Relaxed structures: Ni3Sn4 with Fe on 3 of 9 Ni sites and In on 1 of 12 Sn sites

The cell and atoms relaxed within their starting symmetry. The learned potential PET-MAD chose the sites of any additives.

The crystal (Fe3InNi6Sn11), relaxed in r2SCAN:
21
Lattice="6.6737 -0.051 -0.0354 1.5863 7.013 -0.0048 2.4581 1.778 8.1481" pbc="T T T"
Fe 0.836 2.514 0.728
Sn 5.259 4.024 0.863
Sn 2.414 0.281 1.105
Sn 1.734 5.042 1.655
In 5.404 1.114 1.903
Ni 3.154 2.807 1.898
Ni 4.086 5.243 2.715
Sn 7.796 2.268 3.488
Ni 4.922 7.745 3.548
Sn 6.456 5.589 3.749
Sn 4.283 3.158 4.277
Sn 2.9 6.481 4.568
Ni 5.764 1.007 4.666
Ni 6.649 3.551 5.382
Sn 5.259 7.568 6.223
Fe 7.604 5.941 6.251
Sn 9.034 3.647 6.368
Sn 6.784 1.521 7.063
Sn 5.435 4.695 7.318
Fe 9.765 6.169 7.325
Ni 2.515 1.801 8.137
